Relaxed structures from a DFT study of CH4 adsorbed on Ir(111) precovered with 5.8 CH3C per nm²

They can include metastable forms and reference structures, such as a clean host or a free molecule. Learned potentials proposed many of the starting structures, and made any amorphous part.

A slab (C13H22Ir96), relaxed in rev-vdW-DF2 with the first 64 atoms held:
131
Lattice="10.9144 0 0 -5.4572 9.4522 0 0 0 30" pbc="T T F"
Ir 1.364 0.788 6
Ir 4.093 0.788 6
Ir 6.822 0.788 6
Ir 9.55 0.788 6
Ir 0 3.151 6
Ir 2.729 3.151 6
Ir 5.457 3.151 6
Ir 8.186 3.151 6
Ir -1.364 5.514 6
Ir 1.364 5.514 6
Ir 4.093 5.514 6
Ir 6.822 5.514 6
Ir -2.729 7.877 6
Ir 0 7.877 6
Ir 2.729 7.877 6
Ir 5.457 7.877 6
Ir 0 0 8.228
Ir 2.729 0 8.228
Ir 5.457 0 8.228
Ir 8.186 0 8.228
Ir -1.364 2.363 8.228
Ir 1.364 2.363 8.228
Ir 4.093 2.363 8.228
Ir 6.822 2.363 8.228
Ir -2.729 4.726 8.228
Ir 0 4.726 8.228
Ir 2.729 4.726 8.228
Ir 5.457 4.726 8.228
Ir -4.093 7.089 8.228
Ir -1.364 7.089 8.228
Ir 1.364 7.089 8.228
Ir 4.093 7.089 8.228
Ir 0 1.575 10.456
Ir 2.729 1.575 10.456
Ir 5.457 1.575 10.456
Ir 8.186 1.575 10.456
Ir -1.364 3.938 10.456
Ir 1.364 3.938 10.456
Ir 4.093 3.938 10.456
Ir 6.822 3.938 10.456
Ir -2.729 6.301 10.456
Ir 0 6.301 10.456
Ir 2.729 6.301 10.456
Ir 5.457 6.301 10.456
Ir -4.093 8.665 10.456
Ir -1.364 8.665 10.456
Ir 1.364 8.665 10.456
Ir 4.093 8.665 10.456
Ir 1.364 0.788 12.684
Ir 4.093 0.788 12.684
Ir 6.822 0.788 12.684
Ir 9.55 0.788 12.684
Ir 0 3.151 12.684
Ir 2.729 3.151 12.684
Ir 5.457 3.151 12.684
Ir 8.186 3.151 12.684
Ir -1.364 5.514 12.684
Ir 1.364 5.514 12.684
Ir 4.093 5.514 12.684
Ir 6.822 5.514 12.684
Ir -2.729 7.877 12.684
Ir 0 7.877 12.684
Ir 2.729 7.877 12.684
Ir 5.457 7.877 12.684
Ir 0.011 0.003 14.876
Ir 2.729 -0.001 14.923
Ir 5.463 0.003 14.902
Ir -1.36 2.362 14.92
Ir 1.36 2.367 14.877
Ir 4.104 2.355 14.904
Ir 6.827 2.364 14.915
Ir -2.724 4.721 14.921
Ir -0.006 4.718 14.894
Ir 2.737 4.719 14.888
Ir 5.456 4.726 14.876
Ir -4.08 7.088 14.876
Ir -1.36 7.081 14.877
Ir 1.369 7.091 14.888
Ir 4.086 7.083 14.916
Ir 2.73 9.451 14.874
Ir 5.407 1.529 17.146
Ir 4.113 3.973 17.14
Ir 2.69 6.267 17.066
Ir -4.157 8.616 17.067
Ir 1.422 8.648 17.143
Ir 0.065 1.554 17.159
Ir -1.392 3.908 17.173
Ir 1.378 3.964 17.159
Ir -2.703 6.349 17.156
Ir 0.043 6.281 17.154
Ir 5.487 6.327 17.166
Ir 4.145 8.662 17.168
Ir 2.758 1.573 17.271
Ir 8.195 1.579 17.256
Ir 6.839 3.925 17.256
Ir -1.342 8.672 17.266
C 1.33 2.419 18.468
C 8.229 3.166 18.543
C 5.408 4.774 18.458
C -1.319 7.011 18.46
C 2.762 9.368 18.46
C 4.146 0.806 18.552
C 5.287 4.848 19.942
C -1.261 6.89 19.945
C 2.771 9.225 19.944
C 4.229 0.851 20.036
C 1.252 2.521 19.953
C 8.265 3.187 20.029
H 0.364 3.104 20.246
H 4.349 5.357 20.218
H -1.198 5.829 20.235
H 2.745 8.157 20.218
H -0.367 7.401 20.34
H 9.14 0.218 20.375
H 5.144 0.348 20.388
H 7.353 0.271 20.392
H 1.186 1.521 20.413
H 4.25 1.894 20.392
H 7.381 2.677 20.448
H 9.164 2.674 20.408
H 2.141 3.037 20.353
H 5.28 3.838 20.386
H 8.27 4.222 20.408
H 6.128 5.412 20.376
H -2.157 7.332 20.411
H 6.128 8.229 20.353
H 3.363 0.349 20.497
C 6.039 8.174 21.447
H 5.1 7.67 21.707
H -4.034 7.608 21.865
H -4.877 9.185 21.874

A slab (C13H22Ir96), relaxed in rev-vdW-DF2 with the first 64 atoms held:
131
Lattice="10.9144 0 0 -5.4572 9.4522 0 0 0 30" pbc="T T F"
Ir 1.364 0.788 6
Ir 4.093 0.788 6
Ir 6.822 0.788 6
Ir 9.55 0.788 6
Ir 0 3.151 6
Ir 2.729 3.151 6
Ir 5.457 3.151 6
Ir 8.186 3.151 6
Ir -1.364 5.514 6
Ir 1.364 5.514 6
Ir 4.093 5.514 6
Ir 6.822 5.514 6
Ir -2.729 7.877 6
Ir 0 7.877 6
Ir 2.729 7.877 6
Ir 5.457 7.877 6
Ir 0 0 8.228
Ir 2.729 0 8.228
Ir 5.457 0 8.228
Ir 8.186 0 8.228
Ir -1.364 2.363 8.228
Ir 1.364 2.363 8.228
Ir 4.093 2.363 8.228
Ir 6.822 2.363 8.228
Ir -2.729 4.726 8.228
Ir 0 4.726 8.228
Ir 2.729 4.726 8.228
Ir 5.457 4.726 8.228
Ir -4.093 7.089 8.228
Ir -1.364 7.089 8.228
Ir 1.364 7.089 8.228
Ir 4.093 7.089 8.228
Ir 0 1.575 10.456
Ir 2.729 1.575 10.456
Ir 5.457 1.575 10.456
Ir 8.186 1.575 10.456
Ir -1.364 3.938 10.456
Ir 1.364 3.938 10.456
Ir 4.093 3.938 10.456
Ir 6.822 3.938 10.456
Ir -2.729 6.301 10.456
Ir 0 6.301 10.456
Ir 2.729 6.301 10.456
Ir 5.457 6.301 10.456
Ir -4.093 8.665 10.456
Ir -1.364 8.665 10.456
Ir 1.364 8.665 10.456
Ir 4.093 8.665 10.456
Ir 1.364 0.788 12.684
Ir 4.093 0.788 12.684
Ir 6.822 0.788 12.684
Ir 9.55 0.788 12.684
Ir 0 3.151 12.684
Ir 2.729 3.151 12.684
Ir 5.457 3.151 12.684
Ir 8.186 3.151 12.684
Ir -1.364 5.514 12.684
Ir 1.364 5.514 12.684
Ir 4.093 5.514 12.684
Ir 6.822 5.514 12.684
Ir -2.729 7.877 12.684
Ir 0 7.877 12.684
Ir 2.729 7.877 12.684
Ir 5.457 7.877 12.684
Ir 0.009 0.001 14.888
Ir 2.737 0 14.933
Ir -1.354 2.36 14.884
Ir 1.363 2.362 14.872
Ir 4.098 2.358 14.911
Ir 6.813 2.357 14.885
Ir -2.719 4.728 14.886
Ir 0.009 4.727 14.933
Ir 2.733 4.726 14.91
Ir 5.454 4.722 14.88
Ir -4.083 7.086 14.886
Ir -1.365 7.088 14.872
Ir 1.37 7.084 14.91
Ir 4.086 7.084 14.886
Ir 2.726 9.447 14.88
Ir 0.004 9.451 14.912
Ir 0.042 1.589 17.126
Ir -1.421 3.894 17.067
Ir -2.686 6.314 17.126
Ir -4.151 8.619 17.069
Ir 5.433 1.542 17.165
Ir 8.207 1.617 17.157
Ir 6.88 3.918 17.152
Ir 4.147 3.952 17.152
Ir 2.707 6.269 17.163
Ir 5.479 6.34 17.165
Ir 4.15 8.646 17.161
Ir 1.417 8.68 17.152
Ir 2.752 1.57 17.277
Ir 1.381 3.944 17.272
Ir 0.025 6.296 17.276
Ir -1.348 8.669 17.274
C 8.234 0.02 18.405
C 5.513 4.734 18.405
C 1.304 2.32 18.512
C 1.433 5.544 18.549
C -1.421 7.041 18.512
C 4.157 0.815 18.551
C 8.267 0.062 19.896
C 5.573 4.728 19.896
C 4.25 0.868 20.034
C 1.14 2.23 19.989
C 1.541 5.605 20.031
C -1.58 6.945 19.989
H 9.172 0.586 20.245
H 6.478 5.252 20.245
H 7.386 0.599 20.285
H 1.105 1.174 20.302
H 0.196 2.71 20.295
H 5.607 3.693 20.276
H 4.694 5.239 20.324
H -1.638 5.886 20.296
H -2.512 7.443 20.302
H 2.822 8.494 20.315
H 5.169 0.367 20.382
H 4.275 1.913 20.383
H 2.464 5.107 20.372
H 1.57 6.653 20.373
H 3.388 0.369 20.507
H 1.971 2.724 20.52
H 0.684 5.109 20.517
H -0.737 7.417 20.519
H 5.743 8.017 20.45
C 5.691 7.988 21.548
H 4.778 7.462 21.852
H 6.563 7.458 21.95
H 5.67 9.009 21.948

A slab (C13H22Ir96), relaxed in rev-vdW-DF2 with the first 64 atoms held:
131
Lattice="10.9144 0 0 -5.4572 9.4522 0 0 0 30" pbc="T T F"
Ir 1.364 0.788 6
Ir 4.093 0.788 6
Ir 6.822 0.788 6
Ir 9.55 0.788 6
Ir 0 3.151 6
Ir 2.729 3.151 6
Ir 5.457 3.151 6
Ir 8.186 3.151 6
Ir -1.364 5.514 6
Ir 1.364 5.514 6
Ir 4.093 5.514 6
Ir 6.822 5.514 6
Ir -2.729 7.877 6
Ir 0 7.877 6
Ir 2.729 7.877 6
Ir 5.457 7.877 6
Ir 0 0 8.228
Ir 2.729 0 8.228
Ir 5.457 0 8.228
Ir 8.186 0 8.228
Ir -1.364 2.363 8.228
Ir 1.364 2.363 8.228
Ir 4.093 2.363 8.228
Ir 6.822 2.363 8.228
Ir -2.729 4.726 8.228
Ir 0 4.726 8.228
Ir 2.729 4.726 8.228
Ir 5.457 4.726 8.228
Ir -4.093 7.089 8.228
Ir -1.364 7.089 8.228
Ir 1.364 7.089 8.228
Ir 4.093 7.089 8.228
Ir 0 1.575 10.456
Ir 2.729 1.575 10.456
Ir 5.457 1.575 10.456
Ir 8.186 1.575 10.456
Ir -1.364 3.938 10.456
Ir 1.364 3.938 10.456
Ir 4.093 3.938 10.456
Ir 6.822 3.938 10.456
Ir -2.729 6.301 10.456
Ir 0 6.301 10.456
Ir 2.729 6.301 10.456
Ir 5.457 6.301 10.456
Ir -4.093 8.665 10.456
Ir -1.364 8.665 10.456
Ir 1.364 8.665 10.456
Ir 4.093 8.665 10.456
Ir 1.364 0.788 12.684
Ir 4.093 0.788 12.684
Ir 6.822 0.788 12.684
Ir 9.55 0.788 12.684
Ir 0 3.151 12.684
Ir 2.729 3.151 12.684
Ir 5.457 3.151 12.684
Ir 8.186 3.151 12.684
Ir -1.364 5.514 12.684
Ir 1.364 5.514 12.684
Ir 4.093 5.514 12.684
Ir 6.822 5.514 12.684
Ir -2.729 7.877 12.684
Ir 0 7.877 12.684
Ir 2.729 7.877 12.684
Ir 5.457 7.877 12.684
Ir 0.008 -0.001 14.881
Ir 5.454 0.004 14.875
Ir 8.193 0.001 14.927
Ir 1.367 2.367 14.906
Ir 4.099 2.356 14.927
Ir 6.827 2.362 14.872
Ir 9.552 2.355 14.873
Ir -0.007 4.721 14.891
Ir 2.739 4.718 14.891
Ir 5.466 4.724 14.875
Ir 8.182 4.723 14.922
Ir -4.093 7.088 14.885
Ir -1.352 7.083 14.909
Ir 1.373 7.098 14.89
Ir 4.089 7.081 14.904
Ir -2.722 9.448 14.88
Ir 5.516 1.537 17.14
Ir 8.201 1.628 17.139
Ir 6.782 3.907 17.136
Ir -4.081 8.658 17.073
Ir 0.002 1.529 17.164
Ir 2.698 1.576 17.183
Ir 1.447 3.96 17.163
Ir -0.001 6.218 17.155
Ir -2.691 6.331 17.187
Ir 2.678 6.343 17.156
Ir 5.505 6.306 17.165
Ir 4.126 8.617 17.19
Ir -1.386 8.686 17.167
Ir -1.35 3.943 17.258
Ir 4.093 3.931 17.26
Ir 1.385 8.65 17.264
C 5.41 0.021 18.465
C 9.57 2.291 18.463
C 2.696 3.111 18.506
C 5.524 4.756 18.463
C -1.359 5.565 18.505
C 2.792 7.846 18.507
C 9.539 2.185 19.95
C 5.64 4.782 19.949
C 5.337 0.105 19.952
C 2.589 3.086 19.992
C -1.32 5.662 19.991
C 2.855 7.758 19.993
H 4.391 0.576 20.263
H 6.177 0.705 20.346
H 9.61 1.13 20.26
H 1.723 2.48 20.302
H 8.601 2.609 20.348
H 5.763 3.76 20.346
H 6.51 5.388 20.253
H -1.392 6.715 20.309
H 3.798 7.284 20.31
H -3.205 8.568 20.291
H -4.973 8.72 20.315
H 3.493 2.645 20.444
H -0.53 2.731 20.401
H 2.468 4.108 20.392
H -2.161 5.112 20.445
H -0.379 5.24 20.385
H 4.739 5.224 20.407
H 2.013 7.16 20.384
H -0.07 8.554 20.407
H 2.807 8.76 20.451
C -4.08 8.649 20.949
H 1.462 0.096 21.573
H -4.148 7.761 21.591

A slab (C13H22Ir96), relaxed in rev-vdW-DF2 with the first 64 atoms held:
131
Lattice="10.9144 0 0 -5.4572 9.4522 0 0 0 30" pbc="T T F"
Ir 1.364 0.788 6
Ir 4.093 0.788 6
Ir 6.822 0.788 6
Ir 9.55 0.788 6
Ir 0 3.151 6
Ir 2.729 3.151 6
Ir 5.457 3.151 6
Ir 8.186 3.151 6
Ir -1.364 5.514 6
Ir 1.364 5.514 6
Ir 4.093 5.514 6
Ir 6.822 5.514 6
Ir -2.729 7.877 6
Ir 0 7.877 6
Ir 2.729 7.877 6
Ir 5.457 7.877 6
Ir 0 0 8.228
Ir 2.729 0 8.228
Ir 5.457 0 8.228
Ir 8.186 0 8.228
Ir -1.364 2.363 8.228
Ir 1.364 2.363 8.228
Ir 4.093 2.363 8.228
Ir 6.822 2.363 8.228
Ir -2.729 4.726 8.228
Ir 0 4.726 8.228
Ir 2.729 4.726 8.228
Ir 5.457 4.726 8.228
Ir -4.093 7.089 8.228
Ir -1.364 7.089 8.228
Ir 1.364 7.089 8.228
Ir 4.093 7.089 8.228
Ir 0 1.575 10.456
Ir 2.729 1.575 10.456
Ir 5.457 1.575 10.456
Ir 8.186 1.575 10.456
Ir -1.364 3.938 10.456
Ir 1.364 3.938 10.456
Ir 4.093 3.938 10.456
Ir 6.822 3.938 10.456
Ir -2.729 6.301 10.456
Ir 0 6.301 10.456
Ir 2.729 6.301 10.456
Ir 5.457 6.301 10.456
Ir -4.093 8.665 10.456
Ir -1.364 8.665 10.456
Ir 1.364 8.665 10.456
Ir 4.093 8.665 10.456
Ir 1.364 0.788 12.684
Ir 4.093 0.788 12.684
Ir 6.822 0.788 12.684
Ir 9.55 0.788 12.684
Ir 0 3.151 12.684
Ir 2.729 3.151 12.684
Ir 5.457 3.151 12.684
Ir 8.186 3.151 12.684
Ir -1.364 5.514 12.684
Ir 1.364 5.514 12.684
Ir 4.093 5.514 12.684
Ir 6.822 5.514 12.684
Ir -2.729 7.877 12.684
Ir 0 7.877 12.684
Ir 2.729 7.877 12.684
Ir 5.457 7.877 12.684
Ir 0.011 0.003 14.876
Ir 2.729 -0.001 14.923
Ir 5.463 0.003 14.902
Ir -1.36 2.362 14.92
Ir 1.36 2.367 14.877
Ir 4.104 2.355 14.904
Ir 6.827 2.364 14.915
Ir -2.724 4.721 14.921
Ir -0.006 4.718 14.894
Ir 2.737 4.719 14.888
Ir 5.456 4.726 14.876
Ir -4.08 7.088 14.876
Ir -1.36 7.081 14.877
Ir 1.369 7.091 14.888
Ir 4.086 7.082 14.916
Ir 2.731 9.451 14.874
Ir 5.407 1.529 17.146
Ir 4.113 3.973 17.141
Ir 2.69 6.267 17.066
Ir -4.157 8.616 17.067
Ir 1.422 8.648 17.143
Ir 0.065 1.554 17.159
Ir -1.392 3.908 17.173
Ir 1.378 3.964 17.159
Ir -2.703 6.348 17.156
Ir 0.043 6.281 17.154
Ir 5.487 6.327 17.165
Ir 4.145 8.662 17.168
Ir 2.758 1.573 17.271
Ir 8.195 1.579 17.256
Ir 6.839 3.925 17.256
Ir -1.342 8.672 17.265
C 1.33 2.419 18.468
C 8.229 3.166 18.543
C 5.408 4.774 18.458
C -1.319 7.011 18.46
C 2.762 9.368 18.46
C 4.146 0.806 18.552
C 5.287 4.848 19.942
C -1.263 6.89 19.945
C 2.772 9.225 19.944
C 4.23 0.851 20.036
C 1.252 2.521 19.953
C 8.266 3.186 20.029
H 0.366 3.105 20.246
H 4.349 5.358 20.218
H -1.199 5.83 20.235
H 2.746 8.157 20.218
H -0.37 7.402 20.341
H 9.14 0.219 20.375
H 5.144 0.347 20.388
H 7.352 0.269 20.392
H 1.186 1.521 20.413
H 4.251 1.894 20.392
H 7.382 2.675 20.448
H 9.165 2.673 20.407
H 2.141 3.037 20.353
H 5.28 3.839 20.386
H 8.27 4.221 20.408
H 6.129 5.412 20.376
H -2.159 7.332 20.41
H 6.098 8.229 20.359
H 3.362 0.349 20.497
C 6.027 8.181 21.455
H 5.105 7.658 21.735
H -4.025 7.638 21.862
H -4.905 9.195 21.874

A slab (C13H22Ir96), relaxed in rev-vdW-DF2 with the first 64 atoms held:
131
Lattice="10.9144 0 0 -5.4572 9.4522 0 0 0 30" pbc="T T F"
Ir 1.364 0.788 6
Ir 4.093 0.788 6
Ir 6.822 0.788 6
Ir 9.55 0.788 6
Ir 0 3.151 6
Ir 2.729 3.151 6
Ir 5.457 3.151 6
Ir 8.186 3.151 6
Ir -1.364 5.514 6
Ir 1.364 5.514 6
Ir 4.093 5.514 6
Ir 6.822 5.514 6
Ir -2.729 7.877 6
Ir 0 7.877 6
Ir 2.729 7.877 6
Ir 5.457 7.877 6
Ir 0 0 8.228
Ir 2.729 0 8.228
Ir 5.457 0 8.228
Ir 8.186 0 8.228
Ir -1.364 2.363 8.228
Ir 1.364 2.363 8.228
Ir 4.093 2.363 8.228
Ir 6.822 2.363 8.228
Ir -2.729 4.726 8.228
Ir 0 4.726 8.228
Ir 2.729 4.726 8.228
Ir 5.457 4.726 8.228
Ir -4.093 7.089 8.228
Ir -1.364 7.089 8.228
Ir 1.364 7.089 8.228
Ir 4.093 7.089 8.228
Ir 0 1.575 10.456
Ir 2.729 1.575 10.456
Ir 5.457 1.575 10.456
Ir 8.186 1.575 10.456
Ir -1.364 3.938 10.456
Ir 1.364 3.938 10.456
Ir 4.093 3.938 10.456
Ir 6.822 3.938 10.456
Ir -2.729 6.301 10.456
Ir 0 6.301 10.456
Ir 2.729 6.301 10.456
Ir 5.457 6.301 10.456
Ir -4.093 8.665 10.456
Ir -1.364 8.665 10.456
Ir 1.364 8.665 10.456
Ir 4.093 8.665 10.456
Ir 1.364 0.788 12.684
Ir 4.093 0.788 12.684
Ir 6.822 0.788 12.684
Ir 9.55 0.788 12.684
Ir 0 3.151 12.684
Ir 2.729 3.151 12.684
Ir 5.457 3.151 12.684
Ir 8.186 3.151 12.684
Ir -1.364 5.514 12.684
Ir 1.364 5.514 12.684
Ir 4.093 5.514 12.684
Ir 6.822 5.514 12.684
Ir -2.729 7.877 12.684
Ir 0 7.877 12.684
Ir 2.729 7.877 12.684
Ir 5.457 7.877 12.684
Ir 0.008 -0.001 14.881
Ir 5.454 0.004 14.875
Ir 8.193 0.001 14.927
Ir 1.367 2.367 14.906
Ir 4.099 2.356 14.927
Ir 6.827 2.362 14.872
Ir 9.552 2.355 14.873
Ir -0.007 4.721 14.891
Ir 2.739 4.718 14.891
Ir 5.466 4.724 14.874
Ir 8.182 4.723 14.922
Ir -1.352 7.083 14.909
Ir 1.373 7.098 14.89
Ir 4.089 7.081 14.904
Ir 6.821 7.088 14.885
Ir -2.722 9.448 14.88
Ir 5.517 1.537 17.14
Ir 8.201 1.628 17.139
Ir 6.782 3.907 17.136
Ir -4.081 8.658 17.073
Ir 0.002 1.529 17.164
Ir 2.698 1.576 17.183
Ir 1.447 3.96 17.163
Ir -0.001 6.218 17.155
Ir -2.691 6.331 17.187
Ir 2.678 6.343 17.156
Ir 5.505 6.306 17.165
Ir 4.126 8.617 17.19
Ir -1.386 8.686 17.168
Ir -1.35 3.943 17.258
Ir 4.093 3.931 17.26
Ir 1.385 8.65 17.263
C 5.41 0.021 18.465
C 9.57 2.291 18.463
C 2.696 3.111 18.506
C 5.524 4.756 18.463
C -1.359 5.565 18.505
C 2.792 7.846 18.507
C 9.541 2.184 19.95
C 5.64 4.782 19.949
C 5.338 0.106 19.952
C 2.59 3.086 19.992
C -1.321 5.663 19.991
C 2.854 7.757 19.993
H 4.394 0.58 20.263
H 6.179 0.702 20.346
H 9.614 1.129 20.259
H 1.723 2.48 20.302
H 8.602 2.606 20.349
H 5.763 3.759 20.346
H 6.51 5.387 20.253
H -1.398 6.716 20.308
H 3.796 7.281 20.31
H -3.203 8.61 20.263
H -4.976 8.684 20.316
H 3.493 2.645 20.444
H -0.53 2.733 20.401
H 2.468 4.108 20.392
H -2.16 5.111 20.444
H -0.379 5.244 20.386
H 4.739 5.224 20.407
H 2.011 7.162 20.384
H -0.073 8.554 20.407
H 2.809 8.76 20.451
C -4.07 8.648 20.935
H 1.444 0.093 21.566
H -4.089 7.753 21.571
